Relaxed surfaces of Mo2ReAl (Fm-3m)

Miller indices refer to the conventional cell with roughly a = 6.2 Å. A slab's termination, or an adsorbate's site, needn't be the most stable one. Unless it was free, the lattice is the bulk crystal's, which may come from another functional.

A (110) slab (7 Al, 14 Mo and 7 Re atoms), relaxed in r2SCAN:
28
Lattice="4.3984 0 0 0 6.2203 0 0 0 27.7753" pbc="T T F"
Al 0 0 7.08
Mo 2.199 1.577 7.306
Mo 2.199 4.643 7.306
Re 0 3.11 7.512
Re 2.199 0 9.391
Mo 0 1.518 9.476
Al 2.199 3.11 9.518
Mo 0 4.702 9.476
Al 0 0 11.723
Mo 2.199 1.546 11.668
Re 0 3.11 11.683
Mo 2.199 4.674 11.668
Re 2.199 0 13.888
Mo 0 1.57 13.888
Al 2.199 3.11 13.888
Mo 0 4.65 13.888
Al 0 0 16.052
Mo 2.199 1.546 16.107
Re 0 3.11 16.092
Mo 2.199 4.674 16.107
Mo 0 1.518 18.3
Al 2.199 3.11 18.258
Mo 0 4.702 18.3
Re 2.199 0 18.384
Re 0 3.11 20.263
Mo 2.199 1.577 20.469
Mo 2.199 4.643 20.469
Al 0 0 20.695

A (111) slab (8 Al, 16 Mo and 8 Re atoms), relaxed in r2SCAN:
32
Lattice="4.3984 0 0 0 7.6183 0 0 0 28.9452" pbc="T T F"
Al 0 7.513 7.387
Mo 2.199 6.151 8.234
Mo 0 2.486 8.513
Re 2.199 1.026 8.985
Re 0 5.215 9.254
Mo 2.199 3.643 9.695
Mo 0 0.078 10.043
Al 2.199 6.265 10.858
Al 0 2.591 11.04
Mo 2.199 1.229 11.73
Mo 0 5.107 11.821
Re 2.199 3.76 12.472
Re 0 0.044 12.737
Mo 2.199 6.312 13.54
Mo 0 2.588 13.694
Al 2.199 1.215 14.426
Al 0 5.133 14.519
Mo 2.199 3.76 15.252
Mo 0 0.037 15.406
Re 2.199 6.305 16.208
Re 0 2.589 16.473
Mo 2.199 1.242 17.124
Mo 0 5.119 17.216
Al 2.199 3.758 17.905
Al 0 0.083 18.087
Mo 2.199 6.271 18.902
Mo 0 2.706 19.25
Re 2.199 1.133 19.691
Re 0 5.323 19.96
Mo 2.199 3.862 20.432
Mo 0 0.198 20.712
Al 2.199 6.454 21.558

A (311) slab (14 Al, 28 Mo and 14 Re atoms), relaxed in r2SCAN:
56
Lattice="7.6183 0 0 2.5394 8.4224 0 0 0 27.7085" pbc="T T F"
Al 2.816 8.368 7.387
Mo 5.383 0.698 7.926
Mo 6.759 4.854 7.944
Re 2.636 1.441 8.503
Re 3.925 5.783 8.506
Mo 7.443 2.359 8.635
Mo 8.768 6.523 8.596
Al 4.87 3.168 8.783
Al 6.277 7.276 8.914
Mo 2.424 3.864 9.442
Mo 3.869 8.023 9.711
Re 6.467 0.33 10.182
Re 7.659 4.583 10.267
Mo 3.858 1.158 10.556
Mo 5.101 5.341 10.562
Al 1.249 1.959 11.013
Al 2.485 6.097 10.989
Mo 6.307 2.673 11.432
Mo 7.602 6.904 11.454
Re 3.831 3.429 11.944
Re 5.17 7.678 12.055
Mo 1.298 4.201 12.476
Mo 2.588 8.407 12.47
Al 5.104 0.745 12.916
Al 6.352 4.978 12.925
Mo 3.796 5.741 13.332
Mo 2.553 1.546 13.388
Re 7.618 2.297 13.854
Re 8.888 6.508 13.854
Mo 5.065 3.048 14.32
Mo 6.361 7.275 14.376
Al 2.514 3.849 14.793
Al 3.806 8.039 14.784
Mo 6.32 0.393 15.232
Mo 7.57 4.609 15.239
Re 4.988 5.338 15.654
Re 3.787 1.165 15.764
Mo 1.311 1.921 16.276
Mo 2.556 6.113 16.255
Al 6.369 2.635 16.696
Al 7.673 6.919 16.719
Mo 5.057 7.675 17.147
Mo 3.76 3.436 17.153
Re 7.577 0.011 17.442
Re 8.77 4.264 17.526
Mo 6.289 4.994 17.998
Mo 5.194 0.73 18.266
Al 3.881 5.74 18.795
Al 2.748 1.426 18.925
Mo 7.794 2.235 19.073
Mo 9.008 6.493 19.112
Re 4.982 3.153 19.205
Re 6.233 7.233 19.202
Mo 2.235 3.896 19.782
Mo 3.399 8.163 19.765
Al 7.342 4.649 20.321

A (211) slab (8 Al, 16 Mo and 8 Re atoms), relaxed in r2SCAN:
32
Lattice="4.3984 0 0 0 10.7739 0 0 0 23.468" pbc="T T F"
Al 2.199 3.796 7.131
Mo 2.199 1.167 7.542
Mo 2.199 6.407 7.561
Re 2.199 9.239 7.645
Al 0 10.633 8.254
Mo 0 2.536 8.395
Re 0 5.238 8.528
Mo 0 7.957 8.466
Mo 2.199 4.544 9.785
Al 2.199 7.257 9.946
Mo 2.199 9.957 9.881
Re 2.199 1.885 9.967
Mo 0 0.81 11.01
Al 0 3.487 10.967
Mo 0 6.21 11.042
Re 0 8.908 11.104
Re 2.199 5.457 12.364
Mo 2.199 8.155 12.426
Al 2.199 0.104 12.501
Mo 2.199 2.781 12.458
Re 0 1.706 13.501
Al 0 7.109 13.522
Mo 0 4.408 13.587
Mo 0 9.822 13.683
Re 2.199 9.127 14.94
Mo 2.199 6.408 15.003
Mo 2.199 1.055 15.073
Al 2.199 3.732 15.214
Re 0 5.126 15.823
Mo 0 2.424 15.926
Mo 0 7.959 15.908
Al 0 10.569 16.338

A (100) slab (5 Al, 10 Mo and 5 Re atoms), relaxed in r2SCAN with the first 8 atoms held:
20
Lattice="4.3984 0 0 0 4.3984 0 0 0 28.5757" pbc="T T F"
Mo 2.199 0 11.955
Mo 0 2.199 11.955
Re 0 0 13.51
Al 2.199 2.199 13.51
Mo 2.199 0 15.065
Mo 0 2.199 15.065
Al 0 0 16.62
Re 2.199 2.199 16.62
Al 2.199 2.207 7.244
Re 0 4.396 7.555
Mo 2.199 0.008 8.817
Mo 0 2.203 8.817
Al 0 0.003 10.426
Re 2.199 2.205 10.401
Mo 0 2.299 18.191
Mo 2.198 4.293 18.231
Al 2.199 2.023 19.726
Re 4.394 0.236 19.778
Mo 0.003 2.476 21.174
Mo 2.192 4.057 21.195

A (331) slab (16 Al, 32 Mo and 16 Re atoms), relaxed in r2SCAN:
64
Lattice="4.3984 0 0 0 19.1723 0 0 0 25.9963" pbc="T T F"
Al 2.199 9.168 7.509
Al 0 18.788 7.459
Re 0 2.477 7.609
Mo 2.199 1.123 7.885
Mo 0 10.693 8.057
Mo 0 8.086 8.4
Mo 2.199 17.696 8.447
Mo 0 5.081 8.942
Re 2.199 6.571 8.856
Re 0 16.161 8.897
Mo 2.199 14.719 9.006
Al 2.199 3.597 9.126
Al 0 13.16 9.23
Mo 2.199 11.486 9.452
Mo 0 1.932 9.828
Re 2.199 0.506 10.424
Mo 2.199 8.641 10.399
Re 0 10.078 10.459
Mo 0 18.189 10.463
Al 0 7.106 10.833
Al 2.199 16.665 10.872
Mo 2.199 5.525 11.158
Mo 0 15.083 11.206
Re 2.199 13.59 11.364
Re 0 4.067 11.478
Mo 2.199 2.568 11.925
Mo 0 12.174 11.96
Al 2.199 10.654 12.167
Al 0 0.977 12.353
Mo 2.199 18.617 12.747
Mo 0 9.103 12.751
Re 2.199 7.565 13.005
Re 0 17.157 12.992
Mo 0 6.105 13.249
Mo 2.199 15.619 13.245
Al 2.199 4.573 13.643
Al 0 14.069 13.829
Mo 2.199 12.548 14.036
Mo 0 2.982 14.071
Re 2.199 1.483 14.518
Re 0 11.132 14.632
Mo 0 0.025 14.838
Mo 2.199 9.639 14.791
Al 0 8.058 15.124
Al 2.199 17.616 15.163
Mo 2.199 6.534 15.534
Re 2.199 14.644 15.537
Re 0 5.044 15.573
Mo 0 16.081 15.597
Mo 2.199 3.618 16.168
Mo 0 13.236 16.545
Al 2.199 11.562 16.767
Al 0 1.953 16.87
Mo 0 10.004 16.99
Mo 2.199 0.469 17.054
Re 2.199 8.562 17.099
Re 0 18.151 17.14
Mo 0 7.026 17.55
Mo 2.199 16.636 17.596
Mo 2.199 14.029 17.94
Mo 0 4.427 18.111
Re 2.199 3.073 18.388
Al 2.199 5.935 18.537
Al 0 15.555 18.488

A (221) slab (10 Al, 20 Mo and 10 Re atoms), relaxed in r2SCAN:
40
Lattice="4.3984 0 0 0 13.1953 0 0 0 24.9472" pbc="T T F"
Al 0 12.678 7.402
Mo 2.199 1.043 7.798
Re 2.199 6.392 8.168
Mo 0 5.015 8.373
Mo 2.199 11.726 8.401
Al 2.199 3.572 8.711
Mo 0 1.999 9.03
Re 0 10.321 9.026
Mo 2.199 8.881 9.283
Al 0 7.442 9.463
Re 2.199 0.69 10.274
Mo 2.199 5.834 10.425
Mo 0 12.498 10.359
Re 0 4.283 10.831
Al 2.199 11.04 10.975
Mo 2.199 2.97 11.448
Mo 0 9.476 11.419
Al 0 1.504 11.853
Re 2.199 8.121 11.925
Mo 0 6.603 12.243
Mo 2.199 13.19 12.704
Re 0 11.672 13.022
Al 2.199 5.093 13.094
Mo 0 3.627 13.499
Mo 2.199 10.317 13.529
Al 0 8.753 13.972
Re 2.199 2.314 14.116
Mo 0 0.764 14.522
Mo 2.199 7.295 14.588
Re 0 5.907 14.673
Al 2.199 12.351 15.484
Mo 0 10.912 15.664
Mo 2.199 4.599 15.917
Re 2.199 9.472 15.921
Al 0 3.026 16.236
Mo 0 8.067 16.547
Mo 2.199 1.583 16.575
Re 0 0.205 16.78
Mo 0 5.555 17.149
Al 2.199 7.115 17.545

A (210) slab (16 Al, 32 Mo and 16 Re atoms), relaxed in r2SCAN with the first 20 atoms held:
64
Lattice="6.2203 0 0 0 13.9091 0 0 0 25.7073" pbc="T T F"
Al 0 5.564 11.463
Re 3.11 5.564 11.463
Re 0 12.518 11.463
Al 3.11 12.518 11.463
Mo 1.555 3.477 12.158
Mo 4.665 3.477 12.158
Mo 1.555 10.432 12.158
Mo 4.665 10.432 12.158
Al 0 1.391 12.854
Re 3.11 1.391 12.854
Re 0 8.345 12.854
Al 3.11 8.345 12.854
Mo 1.555 6.259 13.549
Mo 4.665 6.259 13.549
Mo 1.555 13.214 13.549
Mo 4.665 13.214 13.549
Re 0 4.173 14.245
Al 3.11 4.173 14.245
Al 0 11.127 14.245
Re 3.11 11.127 14.245
Al 0 4.153 7.314
Re 3.11 3.98 7.622
Mo 1.52 2.052 8.047
Mo 4.701 2.052 8.047
Mo 1.586 9.365 8.158
Mo 4.634 9.365 8.158
Al 3.11 7.044 8.427
Al 0 13.725 8.511
Re 3.11 0.048 8.889
Re 0 7.098 8.873
Mo 1.577 11.634 9.25
Mo 4.643 11.634 9.25
Mo 1.546 4.914 9.341
Mo 4.674 4.914 9.341
Re 0 2.788 10.075
Al 3.11 2.81 10.106
Al 0 9.724 10.187
Re 3.11 9.682 10.229
Mo 1.528 0.692 10.733
Mo 4.692 0.692 10.733
Mo 1.57 7.638 10.721
Mo 4.65 7.638 10.721
Mo 1.54 2.098 14.986
Mo 4.681 2.098 14.986
Mo 1.582 9.044 14.974
Mo 4.638 9.044 14.974
Al 3.11 0.012 15.52
Re 0 0.055 15.479
Al 0 6.926 15.601
Re 3.11 6.949 15.632
Mo 1.564 4.822 16.366
Mo 4.656 4.822 16.366
Mo 1.533 12.011 16.457
Mo 4.687 12.011 16.457
Re 3.11 2.638 16.834
Re 0 9.688 16.819
Al 3.11 9.921 17.196
Al 0 2.693 17.28
Mo 1.524 0.371 17.549
Mo 4.697 0.371 17.549
Mo 1.59 7.684 17.661
Mo 4.63 7.684 17.661
Re 0 5.756 18.085
Al 3.11 5.583 18.394

A (110) slab (28 Al, 56 Mo and 28 Re atoms), relaxed in r2SCAN:
112
Lattice="10.7739 0 0 -3.5913 10.1578 0 0 0 27.7753" pbc="T T F"
Al 7.003 9.654 6.838
Al 7.183 2.334 6.918
Al 3.493 5.32 6.902
Al 0.078 8.124 6.892
Mo 2.322 0.331 7.347
Mo 9.981 2.177 7.3
Mo 4.455 2.793 7.304
Re 1.857 3.062 7.304
Mo 6.226 4.871 7.346
Mo 0.69 5.461 7.33
Mo 4.335 9.937 7.349
Re 5.194 0.25 7.447
Re 8.815 4.566 7.354
Mo -2.416 7.299 7.404
Mo 2.762 7.862 7.36
Re 5.485 7.404 7.501
Mo 0.801 1.236 9.175
Mo -0.895 6.406 9.232
Mo 6.211 1.279 9.443
Al 3.496 1.413 9.434
Mo 8.021 3.676 9.427
Al -0.064 3.817 9.35
Mo 2.656 3.973 9.379
Mo 6.33 8.848 9.43
Mo 0.852 8.983 9.426
Re 8.829 1.134 9.477
Al 7.182 6.237 9.536
Mo 4.478 6.308 9.48
Re 1.858 6.507 9.493
Re -1.792 8.921 9.546
Al 3.59 8.881 9.644
Re 5.337 3.789 9.672
Re 1.623 2.598 11.406
Al 0.068 0.068 11.633
Mo 2.745 0.086 11.648
Mo 9.81 2.531 11.577
Mo 0.855 5.091 11.578
Re 8.954 5.089 11.611
Mo -2.673 7.639 11.648
Al 0.01 7.649 11.612
Mo 8.126 -0.001 11.724
Mo 4.379 2.424 11.711
Al 7.094 2.49 11.713
Mo 6.252 5.059 11.723
Mo 2.712 7.565 11.729
Re 5.445 7.633 11.686
Al 3.533 4.971 11.764
Re 1.884 10.061 11.767
Al -0.12 3.826 13.745
Mo 8.012 3.817 13.841
Re 1.752 6.224 13.841
Mo -0.914 6.359 13.804
Al 7.156 6.404 13.832
Mo 6.316 1.246 13.928
Re 9.024 1.329 13.88
Mo 0.993 1.387 13.866
Mo 2.538 3.572 13.867
Re 5.3 3.714 13.892
Mo 4.473 6.307 13.866
Mo 0.944 8.815 13.891
Re -1.739 8.94 13.852
Al 3.67 8.87 13.9
Mo 6.344 8.954 13.866
Al 3.664 1.151 13.988
Mo 0.843 4.927 16.022
Al 3.526 4.979 15.969
Mo 6.245 5.067 16.005
Re 8.875 5.117 15.966
Al 0 7.508 16.018
Mo -2.692 7.649 16.007
Mo 2.703 7.571 16.009
Re 5.399 7.665 16.046
Mo 8.11 0.015 16.084
Al 0.059 0.076 16.099
Al 7.225 2.548 16.12
Mo -0.817 2.604 16.083
Re 1.83 10.127 16.121
Mo 4.532 2.493 16.156
Mo -0.867 10.083 16.154
Re 1.924 2.387 16.328
Re 1.811 6.285 18.061
Al 7.194 6.336 18.089
Re 9.024 1.275 18.185
Re 5.534 3.912 18.247
Re -1.856 8.693 18.25
Al 3.503 8.842 18.196
Al 0.182 3.757 18.298
Mo 8.2 3.788 18.305
Mo -0.848 6.274 18.288
Mo 4.472 6.317 18.253
Mo 0.809 8.778 18.305
Mo 6.249 8.909 18.303
Al 3.634 1.202 18.382
Mo 2.877 3.82 18.354
Mo 6.353 1.283 18.5
Mo 0.914 1.158 18.557
Re 5.165 7.635 20.232
Mo 7.7 0.152 20.328
Re -1.484 4.974 20.283
Mo -0.455 2.294 20.384
Mo 4.927 2.462 20.404
Re 2.278 2.765 20.428
Mo 1.161 5.124 20.428
Mo 6.505 5.225 20.375
Mo 7.94 7.398 20.381
Mo 2.531 7.488 20.387
Re 1.38 9.826 20.378
Mo -1.262 10.129 20.432
Al 7.642 2.779 20.839
Al 3.864 5.059 20.83
Al -0.179 7.544 20.814
Al 6.78 9.816 20.897
